Relaxed point defects in Al4Mg3HgSe10 (C2)

Each is one defect in a periodic cell, named by the atoms that it adds and removes. Nearby atoms may have rearranged, and its site needn't be the most stable one. Unless it was free, the lattice is the bulk crystal's, which may come from another functional.

Al in place of one Se atom (Al17Hg4Mg12Se39, charge +1), loosely relaxed in r2SCAN:
72
Lattice="-11.6101 0 -0.0169 -5.8085 0 11.7499 -2.9008 13.7494 -5.8834" pbc="T T T"
Se -10.43 12.441 -4.77
Se -4.345 12.487 -4.61
Hg -8.766 11.22 -3.125
Al -11.563 13.624 -3.062
Al -5.767 13.692 -3.061
Mg -11.559 7.894 -2.969
Mg -5.799 7.905 -2.973
Hg -14.482 11.197 -2.88
Se -10.264 4.134 -1.596
Se -4.334 4.127 -1.588
Se -10.034 9.349 -1.458
Se -7.136 12.484 -1.544
Se -7.316 6.54 -1.39
Se -13.16 6.602 -1.406
Se -4.335 9.404 -1.384
Se -12.829 12.52 -1.399
Mg -8.573 2.838 -0.103
Mg -2.916 2.691 0.013
Al -5.722 5.342 -0.041
Al -11.622 5.359 -0.045
Al -14.501 8.046 -0.019
Al -8.677 7.97 0.007
Mg -11.429 10.911 0.083
Mg -5.963 10.876 0.067
Se -10.081 6.538 1.349
Se -10.161 1.276 1.4
Se -4.213 6.579 1.361
Se -13.177 9.472 1.396
Se -4.399 1.23 1.486
Se -12.969 4.083 1.483
Se -7.083 4.14 1.526
Se -7.457 9.373 1.492
Se -10.007 12.285 1.702
Se -16.566 12.456 1.813
Al -11.662 2.648 2.87
Al -5.76 2.643 2.877
Mg -11.651 7.939 2.861
Mg -5.852 7.906 2.856
Al -11.513 13.567 2.918
Hg -14.569 11.375 2.997
Hg -8.3 11.435 3.892
Se -12.969 1.181 4.215
Se -7.192 1.21 4.166
Se -10.244 4.008 4.251
Se -4.429 4.053 4.295
Se -13.166 6.512 4.416
Se -10.073 9.227 4.438
Se -15.924 9.312 4.408
Se -7.353 6.502 4.451
Se -12.907 12.556 4.558
Mg -17.666 10.7 5.725
Mg -14.456 2.644 5.774
Mg -8.681 2.575 5.788
Al -11.611 5.28 5.789
Al -5.803 5.298 5.818
Al -14.541 7.916 5.808
Mg -11.573 10.779 5.808
Al -8.754 7.852 5.859
Se -15.859 6.487 7.212
Se -10.099 6.455 7.244
Se -13.159 9.304 7.218
Se -4.451 1.365 7.347
Se -12.9 4.003 7.337
Se -7.231 4.113 7.338
Se -19.03 9.242 7.301
Se -10.081 1.19 7.46
Al -5.781 2.792 8.681
Al -11.465 2.679 8.751
Al -14.68 0.41 9.053
Se -7.083 1.294 10.164
Se -12.845 1.399 10.207
Al -16.57 0.115 10.873

Al in place of one Se atom (Al17Hg4Mg12Se39, charge +3), loosely relaxed in r2SCAN:
72
Lattice="-11.6101 0 -0.0169 -5.8085 0 11.7499 -2.9008 13.7494 -5.8834" pbc="T T T"
Se -10.374 12.494 -4.736
Se -4.393 12.361 -4.46
Hg -8.749 11.205 -3.11
Mg -5.822 7.851 -3.017
Al -11.573 13.603 -3.039
Mg -11.53 7.887 -2.941
Hg -14.307 10.949 -2.701
Se -10.195 4.156 -1.602
Se -4.427 4.168 -1.581
Se -7.146 12.502 -1.538
Se -13.141 6.561 -1.419
Se -4.336 9.297 -1.407
Se -10.043 9.404 -1.439
Se -12.883 12.587 -1.353
Se -7.349 6.632 -1.345
Mg -8.618 2.772 -0.142
Al -11.561 5.397 -0.04
Al -5.803 5.374 -0.017
Al -14.503 7.959 -0.012
Mg -5.914 10.859 -0.023
Mg -2.978 2.829 0.055
Al -8.67 8.084 0.061
Mg -11.445 10.949 0.083
Se -16 12.44 1.297
Se -10.247 1.198 1.362
Se -4.247 6.546 1.393
Se -10.02 6.573 1.366
Se -13.109 9.383 1.356
Se -4.415 1.257 1.465
Se -12.935 4.14 1.479
Se -7.16 4.084 1.492
Se -7.427 9.526 1.544
Se -10.049 12.425 1.669
Al -2.927 0.031 2.869
Al -5.81 2.642 2.864
Al -11.681 2.694 2.878
Mg -11.578 7.935 2.894
Mg -5.88 7.926 2.85
Al -11.591 13.626 2.947
Hg -14.397 11.176 2.97
Hg -8.439 11.771 3.82
Se -12.98 1.218 4.213
Se -7.23 1.213 4.166
Se -10.231 4.012 4.244
Se -4.473 4.06 4.27
Se -13.153 6.535 4.408
Se -15.917 9.337 4.372
Se -9.982 9.347 4.401
Se -7.357 6.496 4.451
Se -12.948 12.57 4.585
Mg -14.512 2.689 5.73
Mg -8.68 2.596 5.802
Al -11.622 5.268 5.777
Al -5.81 5.296 5.833
Al -14.539 7.923 5.797
Al -8.761 7.866 5.823
Mg -11.626 10.744 5.75
Al -8.772 13.537 5.762
Mg -17.509 10.688 5.852
Se -10.087 6.448 7.205
Se -15.859 6.504 7.198
Se -13.165 9.309 7.212
Se -12.945 4.003 7.338
Se -18.998 9.232 7.278
Se -4.42 1.229 7.387
Se -7.149 4.019 7.378
Se -10.115 1.246 7.477
Al -14.108 0.366 8.366
Al -11.507 2.704 8.766
Al -5.697 2.747 8.768
Se -12.916 1.253 10.153
Se -7.172 1.345 10.243

Al in place of one Se atom (Al17Hg4Mg12Se39, charge +5), relaxed in r2SCAN:
72
Lattice="-11.6101 0 -0.0169 -5.8085 0 11.7499 -2.9008 13.7494 -5.8834" pbc="T T T"
Se -10.251 12.521 -4.667
Se -4.339 12.734 -4.463
Mg -5.823 7.896 -2.988
Hg -8.67 11.159 -3.042
Al -11.474 13.575 -2.955
Mg -11.597 7.769 -2.893
Hg -14.36 11.054 -2.719
Se -4.449 4.214 -1.661
Se -10.135 4.131 -1.646
Se -10.086 9.331 -1.463
Se -13.177 6.427 -1.363
Se -7.358 6.531 -1.433
Se -4.293 9.31 -1.411
Se -7.166 12.52 -1.442
Se -12.939 12.658 -1.354
Mg -8.525 2.819 -0.155
Mg -3.276 2.67 -0.11
Al -11.553 5.242 -0.083
Al -8.753 7.888 -0.062
Mg -11.576 10.919 -0.073
Al -5.793 5.374 -0.034
Al -14.469 7.944 -0.006
Mg -5.865 10.863 -0.047
Al -12.156 1.077 0.543
Se -12.804 3.489 1.276
Se -15.992 12.431 1.293
Se -10.135 12.607 1.289
Se -10.084 6.45 1.371
Se -4.2 6.51 1.368
Se -7.327 9.247 1.366
Se -13.082 9.371 1.361
Se -7.137 4.135 1.507
Se -4.49 1.214 1.559
Se -10.029 1.405 1.606
Hg -9.177 10.686 2.611
Al -11.622 13.615 2.845
Al -5.818 2.695 2.905
Mg -11.646 7.844 2.893
Mg -5.778 7.825 2.921
Hg -14.404 11.195 2.945
Al -2.95 0.097 3.009
Al -11.551 2.648 3.198
Se -7.196 1.263 4.241
Se -4.452 4.141 4.241
Se -10.165 4.148 4.32
Se -12.992 1.233 4.425
Se -13.144 6.447 4.424
Se -15.828 9.312 4.366
Se -7.355 6.51 4.461
Se -10.135 9.274 4.549
Se -12.929 12.617 4.514
Mg -8.637 2.678 5.843
Mg -14.544 2.809 5.772
Al -5.768 5.338 5.834
Al -14.45 7.918 5.786
Mg -11.579 10.977 5.841
Al -11.595 5.308 5.87
Al -8.674 7.865 5.888
Mg -17.091 10.434 6.226
Se -15.834 6.567 7.196
Se -13.085 9.361 7.186
Se -4.407 1.236 7.336
Se -10.061 6.512 7.261
Se -10.123 1.295 7.434
Se -12.973 4.077 7.382
Se -7.122 4.108 7.389
Se -18.989 9.259 7.352
Al -14.089 0.394 8.33
Al -11.544 2.724 8.739
Al -5.652 2.785 8.691
Se -12.893 1.243 10.138
Se -7.195 1.38 10.079

Al in place of one Se atom (Al17Hg4Mg12Se39, charge -1), relaxed in r2SCAN:
72
Lattice="-11.6101 0 -0.0169 -5.8085 0 11.7499 -2.9008 13.7494 -5.8834" pbc="T T T"
Se -10.481 12.453 -4.662
Se -4.48 12.507 -4.51
Hg -8.741 11.411 -3.075
Mg -11.572 7.893 -2.95
Mg -5.832 7.955 -2.952
Al -11.623 13.697 -3
Hg -14.479 11.238 -2.941
Al -5.81 13.714 -2.938
Se -10.277 4.104 -1.579
Se -4.332 4.061 -1.539
Se -10.027 9.332 -1.475
Se -7.311 6.488 -1.424
Se -13.161 6.575 -1.392
Se -4.296 9.375 -1.391
Se -12.9 12.529 -1.371
Se -7.136 12.523 -1.38
Mg -8.633 2.698 -0.114
Mg -2.84 2.547 -0.022
Al -11.63 5.321 -0.028
Al -5.729 5.304 -0.031
Al -8.694 7.919 -0.049
Al -14.505 8.009 0.001
Mg -11.52 10.861 0.024
Mg -5.857 10.863 0.072
Se -10.087 6.527 1.35
Se -4.243 6.565 1.382
Se -7.386 9.28 1.385
Se -13.195 9.424 1.423
Se -13.002 4.071 1.486
Se -7.124 4.091 1.484
Se -10.118 12.343 1.469
Se -16.289 12.612 1.484
Se -4.406 1.239 1.551
Se -10.182 1.388 1.56
Al -11.646 2.723 2.936
Al -5.796 2.663 2.896
Mg -5.835 7.931 2.916
Mg -11.609 7.968 2.904
Al -11.483 13.569 2.874
Hg -14.645 11.413 3.016
Hg -7.909 11.559 3.242
Se -7.203 1.251 4.229
Se -12.988 1.269 4.27
Se -10.273 4.115 4.332
Se -4.463 4.115 4.286
Se -10.014 9.314 4.399
Se -7.367 6.523 4.482
Se -13.19 6.593 4.46
Se -16.032 9.436 4.492
Se -12.878 12.538 4.513
Al -19.173 13.37 5.158
Mg -8.686 2.646 5.827
Mg -14.465 2.742 5.793
Al -14.585 8.027 5.825
Mg -11.552 10.791 5.801
Mg -17.945 10.94 5.781
Al -5.822 5.312 5.854
Al -11.648 5.354 5.856
Al -8.785 7.912 5.855
Se -15.862 6.527 7.21
Se -13.176 9.37 7.244
Se -4.455 1.419 7.265
Se -10.115 6.523 7.274
Se -19.041 9.229 7.334
Se -12.914 4.058 7.389
Se -7.206 4.113 7.402
Se -10.073 1.24 7.468
Al -5.783 2.691 8.736
Al -11.498 2.657 8.778
Al -14.804 0.193 8.92
Se -12.945 1.339 10.095
Se -6.997 1.128 10.186

Al in place of one Se atom (Al17Hg4Mg12Se39, charge -3, atomic moments summing to 1 μB), loosely relaxed in r2SCAN:
72
Lattice="-11.6101 0 -0.0169 -5.8085 0 11.7499 -2.9008 13.7494 -5.8834" pbc="T T T"
Se -11.157 12.6 -5.334
Se -4.485 12.691 -4.77
Mg -11.551 7.91 -2.951
Mg -5.888 8.017 -2.974
Al -11.35 13.379 -3.024
Al -5.734 13.69 -3.028
Hg -14.51 11.468 -2.922
Hg -9.212 12.007 -2.675
Se -10.255 4.125 -1.589
Se -4.336 4.103 -1.588
Se -7.326 6.489 -1.446
Se -13.134 6.555 -1.411
Se -10.012 9.267 -1.419
Se -4.282 9.298 -1.38
Se -6.849 12.42 -1.448
Se -12.718 12.617 -1.243
Mg -8.636 2.733 -0.079
Al -5.726 5.331 -0.084
Mg -2.919 2.6 -0.013
Al -11.622 5.315 -0.037
Al -8.705 7.877 -0.021
Al -14.482 7.986 -0.015
Mg -5.825 10.75 0.09
Mg -11.415 10.866 0.075
Se -10.085 6.47 1.386
Se -4.204 6.5 1.354
Se -7.415 9.242 1.43
Se -13.171 9.41 1.401
Se -12.994 4.078 1.478
Se -7.09 4.143 1.465
Se -4.427 1.266 1.574
Se -10.079 1.39 1.605
Se -16.45 12.546 1.598
Se -10.009 12.263 1.697
Mg -5.82 7.837 2.847
Al -11.605 2.709 2.873
Al -5.775 2.718 2.903
Mg -11.642 7.936 2.877
Al -11.456 13.622 2.929
Hg -14.584 11.598 3.023
Hg -8.085 11.41 3.675
Se -12.957 1.282 4.204
Se -7.218 1.375 4.184
Se -10.258 4.108 4.314
Se -4.412 4.122 4.306
Se -15.87 9.255 4.329
Se -7.366 6.493 4.447
Se -13.173 6.543 4.456
Se -10.115 9.223 4.478
Se -12.832 12.582 4.586
Al -19.037 13.434 5.313
Mg -17.823 10.454 5.492
Mg -14.48 2.631 5.779
Mg -8.714 2.629 5.807
Al -11.636 5.323 5.832
Al -5.795 5.332 5.832
Al -8.776 7.847 5.879
Al -14.508 7.993 5.852
Mg -11.597 10.781 5.896
Se -15.849 6.515 7.215
Se -4.469 1.395 7.342
Se -12.924 4.014 7.337
Se -7.211 4.145 7.343
Se -10.158 6.501 7.293
Se -19.039 9.167 7.301
Se -13.284 9.433 7.303
Se -10.093 1.21 7.453
Al -11.486 2.68 8.745
Al -5.816 2.76 8.723
Al -14.783 0.236 9.036
Se -12.908 1.416 10.114
Se -7.151 1.357 10.129

Al in place of one Se atom (Al17Hg4Mg12Se39, charge +2, atomic moments summing to 0.4 μB), loosely relaxed in r2SCAN:
72
Lattice="-11.6101 0 -0.0169 -5.8085 0 11.7499 -2.9008 13.7494 -5.8834" pbc="T T T"
Se -10.371 12.534 -4.699
Se -4.465 12.363 -4.392
Hg -8.746 11.22 -3.101
Mg -11.537 7.905 -2.964
Mg -5.82 7.871 -3.027
Al -11.586 13.63 -2.999
Hg -14.28 10.972 -2.753
Se -4.507 4.047 -1.597
Se -10.212 4.116 -1.579
Se -10.039 9.391 -1.455
Se -7.176 12.492 -1.475
Se -13.13 6.54 -1.436
Se -7.357 6.575 -1.42
Se -4.29 9.28 -1.44
Se -12.869 12.562 -1.327
Mg -8.629 2.694 -0.139
Al -5.822 5.336 -0.058
Al -11.565 5.377 -0.033
Al -14.478 7.943 -0.025
Al -8.645 8.036 0.001
Mg -5.86 10.815 -0.045
Mg -2.999 2.814 0.07
Mg -11.39 10.953 0.112
Se -15.999 12.486 1.198
Se -4.255 6.516 1.345
Se -10.018 6.574 1.346
Se -13.088 9.37 1.347
Se -10.272 1.244 1.455
Se -4.431 1.258 1.51
Se -12.957 4.148 1.497
Se -7.179 4.069 1.475
Se -7.396 9.449 1.455
Se -10.021 12.376 1.76
Al -17.383 13.696 2.652
Mg -5.871 7.907 2.827
Al -2.963 0.037 2.94
Al -11.702 2.723 2.922
Al -5.827 2.66 2.886
Mg -11.489 8.006 2.92
Hg -14.44 11.222 2.873
Al -11.587 13.589 2.978
Hg -7.864 12.145 3.647
Se -7.241 1.242 4.205
Se -13 1.241 4.253
Se -10.235 4.031 4.277
Se -4.47 4.063 4.29
Se -15.91 9.346 4.341
Se -13.098 6.584 4.416
Se -9.862 9.459 4.363
Se -7.348 6.505 4.452
Se -12.993 12.542 4.579
Mg -11.584 10.758 5.704
Mg -14.522 2.68 5.804
Al -11.611 5.289 5.81
Al -5.811 5.304 5.842
Al -8.741 7.93 5.796
Al -14.528 7.955 5.781
Mg -17.487 10.799 5.753
Mg -8.702 2.604 5.854
Al -8.801 13.547 5.862
Se -15.846 6.525 7.186
Se -10.064 6.504 7.196
Se -18.934 9.298 7.224
Se -13.147 9.339 7.192
Se -4.479 1.265 7.361
Se -12.952 4.023 7.353
Se -7.165 4.051 7.396
Se -10.122 1.195 7.488
Al -11.623 2.573 8.753
Al -5.732 2.726 8.774
Se -13.081 1.138 10.084
Se -7.206 1.343 10.273

Al in place of one Se atom (Al17Hg4Mg12Se39, charge +4, atomic moments summing to 0.4 μB), loosely relaxed in r2SCAN:
72
Lattice="-11.6101 0 -0.0169 -5.8085 0 11.7499 -2.9008 13.7494 -5.8834" pbc="T T T"
Se -10.293 12.559 -4.675
Se -4.43 12.348 -4.383
Mg -5.805 7.878 -3.005
Hg -8.674 11.263 -3.029
Al -11.541 13.644 -2.982
Mg -11.559 7.802 -2.916
Hg -14.339 10.978 -2.716
Se -10.189 4.157 -1.605
Se -4.389 4.167 -1.582
Se -10.048 9.371 -1.484
Se -13.162 6.513 -1.409
Se -7.336 6.531 -1.444
Se -4.317 9.3 -1.398
Se -12.939 12.629 -1.376
Se -7.173 12.599 -1.419
Mg -8.59 2.801 -0.155
Al -8.683 7.951 -0.083
Mg -11.565 10.92 -0.073
Mg -5.849 10.924 -0.068
Al -11.566 5.364 -0.041
Al -5.786 5.351 -0.036
Al -14.492 7.942 -0.016
Mg -2.974 2.82 0.062
Al -0.754 0.733 0.714
Se -10.001 6.544 1.338
Se -15.957 12.474 1.27
Se -10.161 12.622 1.319
Se -4.227 6.524 1.376
Se -7.289 9.312 1.369
Se -13.08 9.351 1.354
Se -4.43 1.261 1.496
Se -10.145 1.356 1.503
Se -7.148 4.106 1.493
Se -12.931 4.164 1.504
Hg -9.204 10.674 2.612
Al -2.93 0.073 2.933
Al -5.811 2.663 2.877
Mg -11.65 7.783 2.871
Mg -5.784 7.846 2.924
Hg -14.375 11.198 2.902
Al -11.608 13.679 2.9
Al -11.657 2.76 2.954
Se -7.208 1.256 4.229
Se -12.96 1.26 4.283
Se -10.207 4.095 4.285
Se -4.447 4.088 4.251
Se -7.338 6.484 4.449
Se -15.809 9.306 4.367
Se -13.154 6.441 4.451
Se -10.121 9.2 4.509
Se -12.914 12.579 4.52
Mg -14.503 2.745 5.747
Mg -8.667 2.671 5.817
Al -11.582 5.272 5.849
Al -5.77 5.288 5.834
Al -14.467 7.889 5.807
Mg -11.646 10.822 5.79
Al -8.662 7.823 5.879
Mg -17.072 10.451 6.206
Se -15.84 6.517 7.201
Se -13.152 9.333 7.231
Se -10.049 6.477 7.26
Se -18.959 9.24 7.309
Se -4.383 1.242 7.378
Se -10.131 1.285 7.435
Se -12.937 4.028 7.382
Se -7.12 4.06 7.386
Al -14.049 0.422 8.343
Al -5.668 2.759 8.75
Al -11.492 2.722 8.787
Se -7.168 1.352 10.149
Se -12.881 1.256 10.167

Al in place of one Se atom (Al17Hg4Mg12Se39, charge -2, atomic moments summing to 0.4 μB), loosely relaxed in r2SCAN:
72
Lattice="-11.6101 0 -0.0169 -5.8085 0 11.7499 -2.9008 13.7494 -5.8834" pbc="T T T"
Se -11.115 12.621 -5.393
Se -4.386 12.505 -4.555
Al -11.355 13.38 -3.096
Mg -5.919 8.007 -2.999
Mg -11.527 7.916 -2.941
Hg -14.509 11.239 -2.877
Al -5.714 13.681 -2.944
Hg -9.224 11.995 -2.681
Se -10.264 4.124 -1.584
Se -4.323 4.109 -1.615
Se -7.322 6.488 -1.437
Se -13.129 6.581 -1.41
Se -9.998 9.274 -1.415
Se -4.297 9.341 -1.398
Se -12.815 12.483 -1.407
Se -6.9 12.487 -1.361
Mg -8.624 2.745 -0.087
Al -5.713 5.32 -0.097
Mg -2.919 2.633 -0.019
Al -11.623 5.32 -0.029
Al -8.699 7.879 -0.012
Al -14.461 8.015 -0.018
Mg -11.431 10.847 0.056
Mg -5.853 10.786 0.117
Se -4.203 6.533 1.324
Se -10.083 6.478 1.388
Se -7.415 9.25 1.441
Se -13.186 9.446 1.411
Se -12.999 4.088 1.488
Se -7.057 4.12 1.465
Se -4.369 1.228 1.581
Se -10.084 1.387 1.589
Se -10.038 12.292 1.638
Se -16.39 12.541 1.62
Mg -5.826 7.831 2.841
Al -11.594 2.723 2.874
Al -5.761 2.672 2.901
Mg -11.642 7.95 2.875
Al -11.479 13.629 2.899
Hg -14.64 11.558 3.128
Hg -8.101 11.456 3.629
Se -12.919 1.291 4.231
Se -7.247 1.343 4.17
Se -10.242 4.131 4.299
Se -4.421 4.104 4.3
Se -15.89 9.262 4.335
Se -7.359 6.522 4.487
Se -13.175 6.561 4.454
Se -10.11 9.252 4.469
Se -12.835 12.576 4.574
Al -19.018 13.471 5.292
Mg -17.847 10.5 5.458
Mg -14.478 2.641 5.784
Mg -8.706 2.656 5.799
Al -11.634 5.33 5.818
Al -5.798 5.31 5.844
Al -8.797 7.877 5.882
Al -14.512 7.998 5.857
Mg -11.608 10.77 5.902
Se -15.855 6.517 7.211
Se -4.473 1.394 7.342
Se -12.928 4.039 7.332
Se -10.159 6.518 7.289
Se -19.032 9.217 7.311
Se -13.304 9.448 7.308
Se -10.101 1.207 7.414
Se -7.211 4.129 7.364
Al -11.481 2.694 8.713
Al -5.82 2.736 8.749
Al -14.759 0.267 9.024
Se -7.171 1.318 10.15
Se -12.889 1.438 10.101

Al in place of one Hg atom (Al17Hg3Mg12Se40, charge +1), loosely relaxed in r2SCAN:
72
Lattice="-11.6101 0 -0.0169 -5.8085 0 11.7499 -2.9008 13.7494 -5.8834" pbc="T T T"
Se -10.272 12.582 -4.58
Se -4.329 12.307 -4.277
Mg -5.828 7.946 -2.979
Al -14.511 10.978 -2.961
Al -11.672 13.736 -3.044
Mg -11.586 7.944 -2.923
Hg -8.709 11.355 -2.948
Al -5.737 13.733 -2.86
Se -10.245 4.109 -1.567
Se -4.433 4.085 -1.552
Se -13.08 12.307 -1.631
Se -4.182 9.448 -1.486
Se -13.147 6.564 -1.414
Se -7.322 6.577 -1.394
Se -10.052 9.388 -1.43
Se -7.137 12.581 -1.325
Mg -8.709 2.687 -0.02
Mg -2.892 2.671 -0.002
Al -11.601 5.314 -0.022
Al -5.791 5.306 -0.02
Al -14.453 7.985 -0.014
Al -8.7 7.978 -0.018
Mg -11.653 10.854 -0.022
Mg -5.801 10.913 0.018
Se -4.273 6.611 1.335
Se -10.342 12.581 1.286
Se -10.056 6.555 1.356
Se -13.167 9.377 1.438
Se -7.339 9.375 1.395
Se -16.066 12.567 1.355
Se -10.274 1.3 1.522
Se -12.981 4.125 1.522
Se -7.127 4.064 1.528
Se -4.332 1.222 1.598
Hg -8.705 11.364 2.844
Al -5.805 2.604 2.932
Al -11.612 2.716 2.924
Mg -11.612 7.901 2.923
Mg -5.807 7.946 2.93
Hg -14.519 11.363 3.009
Se -7.276 1.221 4.268
Se -12.947 1.298 4.328
Se -10.241 4.126 4.322
Se -4.481 4.066 4.334
Se -10.055 9.375 4.408
Se -13.164 6.556 4.494
Se -7.337 6.611 4.532
Se -15.883 9.369 4.451
Se -18.762 12.565 4.475
Se -12.876 12.579 4.559
Mg -17.414 10.913 5.826
Mg -14.512 2.687 5.865
Mg -8.72 2.671 5.862
Al -11.619 5.315 5.87
Al -5.82 5.302 5.885
Al -14.521 7.978 5.868
Al -8.769 7.984 5.863
Mg -11.567 10.853 5.869
Se -15.901 6.576 7.242
Se -10.073 6.564 7.265
Se -13.172 9.392 7.278
Se -19.038 9.452 7.333
Se -10.231 1.271 7.424
Se -4.416 1.29 7.442
Se -12.974 4.105 7.413
Se -7.179 4.08 7.414
Al -14.514 0.025 8.799
Al -8.71 0.023 8.806
Al -11.613 2.672 8.798
Al -5.806 2.672 8.819
Se -13.001 1.286 10.176
Se -7.188 1.268 10.19

Al in place of one Mg atom (Al37Hg9Mg26Se90, charge +1), relaxed in r2SCAN:
162
Lattice="8.7059 -13.7494 5.8919 8.7059 13.7494 5.8919 -0.0051 0 17.6376" pbc="T T T"
Se 1.403 1.271 1.577
Al 2.912 0.003 2.954
Se 4.422 1.271 4.337
Se 4.423 -4.405 4.461
Se 1.584 -1.195 4.53
Se 4.263 6.544 4.505
Al 5.822 -5.771 5.845
Al 8.707 -8.46 5.892
Mg 2.868 -2.901 5.889
Al 8.707 -2.895 5.891
Mg 2.899 2.676 5.884
Mg 8.707 2.696 5.892
Al 5.805 5.312 5.892
Al 8.707 7.97 5.892
Se 7.212 -4.283 7.232
Se 9.98 -1.344 7.201
Se 4.185 -1.182 7.215
Se 10.232 -7.2 7.286
Se 7.343 6.555 7.27
Se 10.057 9.363 7.317
Se 7.345 -9.666 7.43
Se 1.375 1.298 7.445
Se 7.18 1.27 7.424
Se 4.446 4.09 7.427
Se 10.248 4.102 7.438
Al 8.709 -11.086 8.829
Mg 8.712 -5.801 8.824
Al 2.876 0.022 8.816
Al 8.67 -0.01 8.79
Al 5.801 2.668 8.823
Al 11.61 2.668 8.816
Mg 5.802 7.923 8.83
Mg 11.586 7.903 8.815
Hg 8.694 11.327 8.826
Hg 11.65 -2.529 8.855
Hg 5.715 -2.323 8.903
Se 10.208 1.244 10.145
Se 10.066 -9.661 10.223
Se 4.407 1.277 10.184
Se 7.164 4.08 10.223
Se 12.967 4.076 10.232
Se 4.461 -4.392 10.321
Se 7.354 9.352 10.349
Se 7.17 -7.181 10.364
Se 10.247 -4.402 10.367
Se 1.591 -1.192 10.413
Se 7.42 -1.194 10.426
Se 13.169 -1.186 10.419
Se 10.071 6.548 10.399
Se 4.263 6.555 10.395
Al 8.707 -8.434 11.753
Al 5.809 -5.782 11.761
Al 11.618 -5.795 11.785
Mg 2.9 -2.898 11.76
Mg 8.708 -2.901 11.803
Mg 14.501 -2.887 11.775
Mg 2.898 2.67 11.763
Mg 8.718 2.655 11.753
Mg 14.508 2.659 11.782
Al 5.804 5.302 11.766
Al 11.627 5.319 11.769
Al 8.7 7.959 11.775
Se 10.244 -7.205 13.148
Se 4.211 -1.193 13.107
Se 10.017 -1.182 13.119
Se 15.813 -1.188 13.125
Se 13.185 6.579 13.146
Se 7.148 -4.398 13.204
Se 12.958 -4.391 13.201
Se 7.34 6.542 13.152
Se 10.046 9.347 13.207
Se 7.345 -9.642 13.297
Se 1.386 1.28 13.33
Se 7.2 1.289 13.335
Se 12.993 1.278 13.35
Se 4.441 4.091 13.304
Se 10.266 4.088 13.294
Al 8.704 -11.052 14.71
Mg 8.704 -5.84 14.71
Hg 5.797 -2.41 14.712
Hg 11.612 -2.411 14.71
Al 2.902 0.008 14.7
Al 8.704 0.015 14.711
Al 14.507 0.007 14.722
Al 5.8 2.673 14.703
Al 11.608 2.674 14.718
Mg 5.802 7.912 14.712
Mg 11.606 7.914 14.71
Hg 8.705 11.334 14.711
Se 10.062 -9.642 16.123
Se 4.416 1.279 16.072
Se 10.209 1.29 16.087
Se 16.022 1.281 16.091
Se 7.142 4.088 16.126
Se 12.968 4.091 16.116
Se 4.45 -4.391 16.22
Se 10.26 -4.399 16.217
Se 7.361 9.347 16.213
Se 7.165 -7.205 16.273
Se 1.595 -1.187 16.297
Se 7.391 -1.181 16.304
Se 13.197 -1.193 16.316
Se 10.069 6.542 16.269
Se 4.224 6.579 16.276
Al 5.79 -5.795 17.636
Mg 2.907 -2.887 17.647
Mg 8.7 -2.901 17.619
Mg 2.899 2.659 17.639
Al 8.708 7.959 17.645
Al 8.701 -8.434 17.667
Al 11.598 -5.784 17.66
Mg 14.508 -2.898 17.661
Mg 8.69 2.655 17.669
Mg 14.509 2.669 17.658
Al 5.781 5.319 17.652
Al 11.605 5.302 17.655
Se 4.239 -1.187 19.003
Se 9.988 -1.195 18.997
Se 15.816 -1.194 19.009
Se 7.338 6.548 19.022
Se 13.146 6.556 19.026
Se 10.239 -7.183 19.057
Se 7.163 -4.403 19.054
Se 12.948 -4.394 19.099
Se 10.054 9.353 19.071
Se 7.342 -9.661 19.197
Se 13.001 1.277 19.237
Se 4.441 4.076 19.189
Se 10.244 4.081 19.197
Se 7.202 1.243 19.276
Hg 11.696 -2.327 20.518
Al 8.699 -11.086 20.592
Mg 8.697 -5.803 20.597
Hg 5.762 -2.53 20.564
Al 8.739 -0.01 20.632
Al 14.531 0.022 20.605
Al 5.798 2.668 20.605
Al 11.607 2.668 20.597
Mg 5.822 7.903 20.606
Mg 11.606 7.923 20.59
Hg 8.716 11.327 20.595
Se 10.063 -9.666 21.991
Se 10.229 1.271 21.997
Se 16.033 1.299 21.976
Se 7.16 4.102 21.983
Se 12.962 4.09 21.993
Se 7.177 -7.2 22.136
Se 7.351 9.363 22.104
Se 10.196 -4.285 22.189
Se 7.427 -1.344 22.221
Se 13.222 -1.181 22.207
Se 10.066 6.555 22.151
Mg 14.54 -2.901 23.532
Mg 14.509 2.676 23.537
Al 11.603 5.312 23.529
Al 11.585 -5.771 23.576
Se 15.824 -1.196 24.892
Se 13.146 6.544 24.916
Se 12.986 -4.405 24.96
Se 12.986 1.27 25.085
Al 14.497 0.003 26.468
Se 16.006 1.272 27.844
